Relaxed structures from a DFT study of AsH3 adsorbed on bare Cu2O(111)

They can include metastable forms and reference structures, such as a clean host or a free molecule. Learned potentials proposed many of the starting structures, and made any amorphous part.

A slab (AsCu64H3O32), relaxed in r2SCAN+rVV10 with the first 48 atoms held:
100
Lattice="11.9648 0 0 -5.9824 10.3618 0 0 0 26" pbc="T T F"
O 3.5 1.739 5
O 9.482 1.739 5
O 0.509 6.92 5
O 6.491 6.92 5
Cu -1.04 2.603 5.627
Cu 4.942 2.603 5.627
Cu -4.031 7.784 5.627
Cu 1.951 7.784 5.627
Cu 3.378 0.077 5.687
Cu 9.361 0.077 5.687
Cu 2.124 2.662 5.716
Cu 8.107 2.662 5.716
Cu 0.387 5.258 5.687
Cu 6.369 5.258 5.687
Cu -0.867 7.843 5.716
Cu 5.116 7.843 5.716
O 0.505 3.472 6.111
O 6.487 3.472 6.111
O -2.486 8.653 6.111
O 3.496 8.653 6.111
Cu -2.011 4.684 6.224
Cu 3.971 4.684 6.224
Cu -5.002 9.865 6.224
Cu 0.98 9.865 6.224
O -0.15 0.395 7.472
O 5.833 0.395 7.472
O -3.141 5.576 7.472
O 2.841 5.576 7.472
Cu 0.05 3.676 7.914
Cu 6.032 3.676 7.914
Cu -2.941 8.857 7.914
Cu 3.041 8.857 7.914
Cu 1.334 1.229 8.211
Cu 4.325 1.218 8.158
Cu 7.316 1.229 8.211
Cu 10.307 1.218 8.158
Cu -1.658 6.41 8.211
Cu 1.334 6.399 8.158
Cu 4.325 6.41 8.211
Cu 7.316 6.399 8.158
Cu 2.772 3.872 8.253
Cu 8.754 3.872 8.253
Cu -0.219 9.053 8.253
Cu 5.763 9.053 8.253
O 2.842 2.11 8.836
O 8.824 2.11 8.836
O -0.149 7.291 8.836
O 5.833 7.291 8.836
O -0.241 3.742 9.744
O 5.727 3.821 9.736
O -3.238 8.994 9.739
O 2.721 8.967 9.734
Cu -1.727 4.697 10.293
Cu 1.277 4.678 10.274
Cu 1.241 9.931 10.301
Cu -0.245 2.019 10.428
Cu 5.738 2.102 10.431
Cu 4.247 4.684 10.448
Cu 7.226 4.713 10.379
Cu -3.198 7.276 10.438
Cu 2.744 7.251 10.436
Cu 4.234 9.776 10.436
Cu -1.753 9.903 10.37
Cu -4.733 9.823 10.457
Cu 8.708 1.846 10.667
Cu 2.753 1.952 10.664
Cu -0.247 6.965 10.664
Cu 5.8 7.189 10.663
O 8.754 5.538 11.05
O 11.693 0.299 11.127
O 5.722 0.377 11.078
O 2.732 5.527 11.098
Cu -0.054 9.319 12.321
Cu 8.964 4.218 12.381
O 8.547 1.411 12.481
O 2.719 1.78 12.509
O -0.346 6.407 12.458
O 5.81 7.12 12.5
Cu 2.164 4.507 12.589
Cu 5.817 5.29 12.74
Cu 7.154 2.59 12.791
Cu 4.221 2.829 12.768
Cu 4.13 7.817 12.804
Cu -4.543 7.974 12.772
Cu -3.154 10.33 12.825
Cu -1.687 7.606 12.874
Cu 2.439 9.966 12.865
Cu 5.838 10.192 12.929
Cu -0.388 4.644 13.015
Cu 1.147 7.367 12.969
Cu 10.083 2.234 13.063
Cu 1.103 2.423 13.077
O 5.759 3.592 13.334
O -3.018 8.652 13.469
O 2.56 8.302 13.563
O -0.437 3.009 13.808
As 5.702 9.894 15.153
H 5.904 8.518 15.718
H 4.426 10.246 15.866
H 0.678 0.279 16.041

A slab (AsCu64H3O32), relaxed in r2SCAN+rVV10 with the first 48 atoms held:
100
Lattice="11.9648 0 0 -5.9824 10.3618 0 0 0 26" pbc="T T F"
O 3.5 1.739 5
O 9.482 1.739 5
O 0.509 6.92 5
O 6.491 6.92 5
Cu -1.04 2.603 5.627
Cu 4.942 2.603 5.627
Cu -4.031 7.784 5.627
Cu 1.951 7.784 5.627
Cu 3.378 0.077 5.687
Cu 9.361 0.077 5.687
Cu 2.124 2.662 5.716
Cu 8.107 2.662 5.716
Cu 0.387 5.258 5.687
Cu 6.369 5.258 5.687
Cu -0.867 7.843 5.716
Cu 5.116 7.843 5.716
O 0.505 3.472 6.111
O 6.487 3.472 6.111
O -2.486 8.653 6.111
O 3.496 8.653 6.111
Cu -2.011 4.684 6.224
Cu 3.971 4.684 6.224
Cu -5.002 9.865 6.224
Cu 0.98 9.865 6.224
O -0.15 0.395 7.472
O 5.833 0.395 7.472
O -3.141 5.576 7.472
O 2.841 5.576 7.472
Cu 0.05 3.676 7.914
Cu 6.032 3.676 7.914
Cu -2.941 8.857 7.914
Cu 3.041 8.857 7.914
Cu 1.334 1.229 8.211
Cu 4.325 1.218 8.158
Cu 7.316 1.229 8.211
Cu 10.307 1.218 8.158
Cu -1.658 6.41 8.211
Cu 1.334 6.399 8.158
Cu 4.325 6.41 8.211
Cu 7.316 6.399 8.158
Cu 2.772 3.872 8.253
Cu 8.754 3.872 8.253
Cu -0.219 9.053 8.253
Cu 5.763 9.053 8.253
O 2.842 2.11 8.836
O 8.824 2.11 8.836
O -0.149 7.291 8.836
O 5.833 7.291 8.836
O -0.249 3.808 9.739
O 5.746 3.791 9.739
O 2.732 8.914 9.742
O -3.231 9.003 9.74
Cu 7.249 4.735 10.291
Cu 1.242 9.868 10.291
Cu 4.239 9.858 10.278
Cu -0.254 2.089 10.438
Cu 5.764 2.072 10.437
Cu 1.261 4.625 10.45
Cu -1.718 4.73 10.377
Cu 2.766 7.192 10.434
Cu -3.211 7.284 10.432
Cu -4.714 9.903 10.397
Cu -1.732 9.858 10.434
Cu 4.249 4.609 10.452
Cu 8.79 1.781 10.664
Cu 2.764 2.003 10.66
Cu 5.826 7.035 10.67
Cu -0.187 7.12 10.665
O 5.76 0.348 11.094
O 11.695 0.352 11.05
O 2.767 5.476 11.144
O 8.745 5.556 11.071
Cu 8.562 4.137 12.319
Cu 5.49 9.4 12.386
O 8.819 1.217 12.458
O 2.694 1.931 12.495
O 5.922 6.608 12.489
O -0.241 6.916 12.507
Cu 0.292 9.64 12.572
Cu 2.687 0.103 12.748
Cu 4.37 2.638 12.798
Cu 1.082 2.77 12.789
Cu -0.351 5.106 12.829
Cu 7.317 7.783 12.802
Cu -1.725 7.982 12.777
Cu 10.17 2.402 12.887
Cu 6.047 4.802 12.873
Cu 2.61 5.001 12.944
Cu 7.34 2.197 12.961
Cu 2.867 9.81 12.999
Cu 4.372 7.416 13.05
Cu 1.374 7.57 13.072
O -3.244 8.771 13.35
O -0.451 3.43 13.487
O 5.934 3.136 13.561
O 2.914 8.174 13.787
As 2.665 4.724 15.175
H 3.37 3.53 15.753
H 1.355 4.59 15.899
H 3.291 5.791 16.032

A slab (AsCu64H3O32), relaxed in r2SCAN+rVV10 with the first 48 atoms held:
100
Lattice="11.9648 0 0 -5.9824 10.3618 0 0 0 26" pbc="T T F"
O 3.5 1.739 5
O 9.482 1.739 5
O 0.509 6.92 5
O 6.491 6.92 5
Cu -1.04 2.603 5.627
Cu 4.942 2.603 5.627
Cu -4.031 7.784 5.627
Cu 1.951 7.784 5.627
Cu 3.378 0.077 5.687
Cu 9.361 0.077 5.687
Cu 2.124 2.662 5.716
Cu 8.107 2.662 5.716
Cu 0.387 5.258 5.687
Cu 6.369 5.258 5.687
Cu -0.867 7.843 5.716
Cu 5.116 7.843 5.716
O 0.505 3.472 6.111
O 6.487 3.472 6.111
O -2.486 8.653 6.111
O 3.496 8.653 6.111
Cu -2.011 4.684 6.224
Cu 3.971 4.684 6.224
Cu -5.002 9.865 6.224
Cu 0.98 9.865 6.224
O -0.15 0.395 7.472
O 5.833 0.395 7.472
O -3.141 5.576 7.472
O 2.841 5.576 7.472
Cu 0.05 3.676 7.914
Cu 6.032 3.676 7.914
Cu -2.941 8.857 7.914
Cu 3.041 8.857 7.914
Cu 1.334 1.229 8.211
Cu 4.325 1.218 8.158
Cu 7.316 1.229 8.211
Cu 10.307 1.218 8.158
Cu -1.658 6.41 8.211
Cu 1.334 6.399 8.158
Cu 4.325 6.41 8.211
Cu 7.316 6.399 8.158
Cu 2.772 3.872 8.253
Cu 8.754 3.872 8.253
Cu -0.219 9.053 8.253
Cu 5.763 9.053 8.253
O 2.842 2.11 8.836
O 8.824 2.11 8.836
O -0.149 7.291 8.836
O 5.833 7.291 8.836
O -0.246 3.737 9.742
O 5.728 3.822 9.737
O -3.233 8.983 9.74
O 2.726 8.972 9.735
Cu -1.731 4.696 10.29
Cu 1.269 4.678 10.271
Cu 1.246 9.93 10.308
Cu -0.241 2.014 10.429
Cu 5.742 2.103 10.431
Cu 4.247 4.691 10.441
Cu 7.228 4.705 10.391
Cu -3.196 7.264 10.44
Cu 2.742 7.256 10.439
Cu 4.24 9.778 10.439
Cu -1.747 9.896 10.363
Cu -4.728 9.813 10.455
Cu 2.773 1.93 10.665
Cu 8.717 1.855 10.667
Cu -0.232 6.956 10.663
Cu 5.792 7.187 10.662
O 11.705 0.294 11.13
O 5.725 0.377 11.075
O 2.727 5.529 11.089
O 8.753 5.53 11.064
Cu -0.081 9.316 12.322
Cu 9.015 4.22 12.397
O 8.562 1.436 12.484
O 2.77 1.708 12.507
Cu 2.236 4.422 12.543
O -0.306 6.381 12.454
O 5.79 7.122 12.499
Cu 5.795 5.292 12.742
Cu 7.167 2.611 12.789
Cu 4.247 2.786 12.779
Cu 4.116 7.834 12.804
Cu -4.547 7.943 12.78
Cu -3.104 10.259 12.832
Cu -1.663 7.558 12.883
Cu 2.441 9.993 12.87
Cu 5.854 10.163 12.926
Cu -0.338 4.612 12.997
Cu 1.157 7.384 12.967
Cu 10.12 2.227 13.055
Cu 1.156 2.365 13.068
O 5.761 3.595 13.339
O -3.008 8.582 13.485
O 2.554 8.333 13.571
O -0.38 2.975 13.786
As 5.745 9.842 15.148
H 5.722 8.437 15.678
H 10.557 0.026 15.919
H 0.867 0.025 16.01

A slab (AsCu64H3O32), relaxed in r2SCAN+rVV10 with the first 48 atoms held:
100
Lattice="11.9648 0 0 -5.9824 10.3618 0 0 0 26" pbc="T T F"
O 3.5 1.739 5
O 9.482 1.739 5
O 0.509 6.92 5
O 6.491 6.92 5
Cu -1.04 2.603 5.627
Cu 4.942 2.603 5.627
Cu -4.031 7.784 5.627
Cu 1.951 7.784 5.627
Cu 3.378 0.077 5.687
Cu 9.361 0.077 5.687
Cu 2.124 2.662 5.716
Cu 8.107 2.662 5.716
Cu 0.387 5.258 5.687
Cu 6.369 5.258 5.687
Cu -0.867 7.843 5.716
Cu 5.116 7.843 5.716
O 0.505 3.472 6.111
O 6.487 3.472 6.111
O -2.486 8.653 6.111
O 3.496 8.653 6.111
Cu -2.011 4.684 6.224
Cu 3.971 4.684 6.224
Cu -5.002 9.865 6.224
Cu 0.98 9.865 6.224
O -0.15 0.395 7.472
O 5.833 0.395 7.472
O -3.141 5.576 7.472
O 2.841 5.576 7.472
Cu 0.05 3.676 7.914
Cu 6.032 3.676 7.914
Cu -2.941 8.857 7.914
Cu 3.041 8.857 7.914
Cu 1.334 1.229 8.211
Cu 4.325 1.218 8.158
Cu 7.316 1.229 8.211
Cu 10.307 1.218 8.158
Cu -1.658 6.41 8.211
Cu 1.334 6.399 8.158
Cu 4.325 6.41 8.211
Cu 7.316 6.399 8.158
Cu 2.772 3.872 8.253
Cu 8.754 3.872 8.253
Cu -0.219 9.053 8.253
Cu 5.763 9.053 8.253
O 2.842 2.11 8.836
O 8.824 2.11 8.836
O -0.149 7.291 8.836
O 5.833 7.291 8.836
O -0.242 3.823 9.739
O 5.751 3.781 9.74
O 2.732 8.923 9.743
O -3.234 8.998 9.738
Cu 7.256 4.732 10.283
Cu 1.234 9.866 10.295
Cu 4.238 9.859 10.289
Cu -0.249 2.104 10.439
Cu 5.757 2.062 10.434
Cu 4.258 4.607 10.447
Cu -1.71 4.736 10.388
Cu 2.771 7.202 10.432
Cu -3.208 7.28 10.435
Cu -1.736 9.843 10.442
Cu -4.714 9.914 10.38
Cu 1.268 4.641 10.45
Cu 8.812 1.798 10.667
Cu 2.751 1.996 10.661
Cu 5.835 7.021 10.67
Cu -0.164 7.152 10.666
O 11.694 0.363 11.039
O 5.75 0.34 11.101
O 2.783 5.485 11.135
O 8.749 5.553 11.077
Cu 8.521 4.144 12.328
Cu 5.574 9.397 12.371
O 8.874 1.265 12.469
O 2.661 1.91 12.495
O 5.936 6.562 12.483
O -0.181 7.018 12.511
Cu 0.39 9.768 12.63
Cu 2.642 0.081 12.75
Cu 4.344 2.597 12.807
Cu 1.079 2.809 12.77
Cu -0.278 5.207 12.832
Cu 7.325 7.741 12.812
Cu -1.702 8.033 12.772
Cu 10.206 2.478 12.877
Cu 6.044 4.754 12.868
Cu 2.609 5.05 12.944
Cu 7.349 2.175 12.973
Cu 2.933 9.864 13.018
Cu 4.418 7.424 13.056
Cu 1.438 7.657 13.076
O -3.253 8.751 13.358
O -0.428 3.528 13.468
O 5.916 3.086 13.556
O 2.989 8.227 13.799
As 2.751 4.766 15.17
H 3.972 4.099 15.74
H 1.695 3.945 15.852
H 2.714 5.977 16.063

A slab (AsCu64H3O32), relaxed in r2SCAN+rVV10 with the first 48 atoms held:
100
Lattice="11.9648 0 0 -5.9824 10.3618 0 0 0 26" pbc="T T F"
O 3.5 1.739 5
O 9.482 1.739 5
O 0.509 6.92 5
O 6.491 6.92 5
Cu -1.04 2.603 5.627
Cu 4.942 2.603 5.627
Cu -4.031 7.784 5.627
Cu 1.951 7.784 5.627
Cu 3.378 0.077 5.687
Cu 9.361 0.077 5.687
Cu 2.124 2.662 5.716
Cu 8.107 2.662 5.716
Cu 0.387 5.258 5.687
Cu 6.369 5.258 5.687
Cu -0.867 7.843 5.716
Cu 5.116 7.843 5.716
O 0.505 3.472 6.111
O 6.487 3.472 6.111
O -2.486 8.653 6.111
O 3.496 8.653 6.111
Cu -2.011 4.684 6.224
Cu 3.971 4.684 6.224
Cu -5.002 9.865 6.224
Cu 0.98 9.865 6.224
O -0.15 0.395 7.472
O 5.833 0.395 7.472
O -3.141 5.576 7.472
O 2.841 5.576 7.472
Cu 0.05 3.676 7.914
Cu 6.032 3.676 7.914
Cu -2.941 8.857 7.914
Cu 3.041 8.857 7.914
Cu 1.334 1.229 8.211
Cu 4.325 1.218 8.158
Cu 7.316 1.229 8.211
Cu 10.307 1.218 8.158
Cu -1.658 6.41 8.211
Cu 1.334 6.399 8.158
Cu 4.325 6.41 8.211
Cu 7.316 6.399 8.158
Cu 2.772 3.872 8.253
Cu 8.754 3.872 8.253
Cu -0.219 9.053 8.253
Cu 5.763 9.053 8.253
O 2.842 2.11 8.836
O 8.824 2.11 8.836
O -0.149 7.291 8.836
O 5.833 7.291 8.836
O 5.704 3.911 9.733
O -3.264 8.929 9.743
O 2.701 9.112 9.725
O -0.178 3.662 9.755
Cu 1.263 4.705 10.296
Cu 7.303 4.674 10.3
Cu -1.773 9.913 10.27
Cu 5.684 2.202 10.443
Cu -1.653 4.525 10.447
Cu 4.219 4.808 10.377
Cu -3.165 7.191 10.385
Cu 2.699 7.397 10.424
Cu 1.214 10.004 10.377
Cu -0.18 1.949 10.469
Cu -4.743 9.747 10.503
Cu 4.237 9.866 10.454
Cu 2.808 1.847 10.66
Cu 8.632 2.148 10.658
Cu -0.211 7.014 10.661
Cu 5.622 7.301 10.662
O 5.67 0.461 11.032
O -3.119 5.458 11.037
O 2.706 5.659 11.023
O 11.739 0.253 11.224
Cu -0.591 9.578 12.427
O 2.876 1.494 12.486
O 8.453 2.219 12.495
Cu 2.487 4.481 12.484
O -0.206 6.657 12.491
O 5.404 7.333 12.503
Cu 7.787 5.502 12.604
Cu 8.422 0.39 12.797
Cu 10.197 2.739 12.805
Cu 3.847 8.282 12.788
Cu 1.342 2.417 12.924
Cu 4.158 2.756 12.893
Cu 6.918 3.167 12.88
Cu -0.044 4.86 12.881
Cu 5.399 5.541 12.948
Cu -1.759 7.548 12.949
Cu 1.095 7.909 12.861
Cu 7.138 7.85 12.875
Cu -3.059 10.043 12.851
Cu 11.037 0.269 12.998
O 2.346 9.061 13.433
O -0.168 3.178 13.533
O -3.239 8.381 13.544
O 5.401 3.858 13.581
H 0.589 0.065 14.193
H 10.378 0.434 14.537
H 5.404 8.984 15.37
As 11.653 0.118 15.471
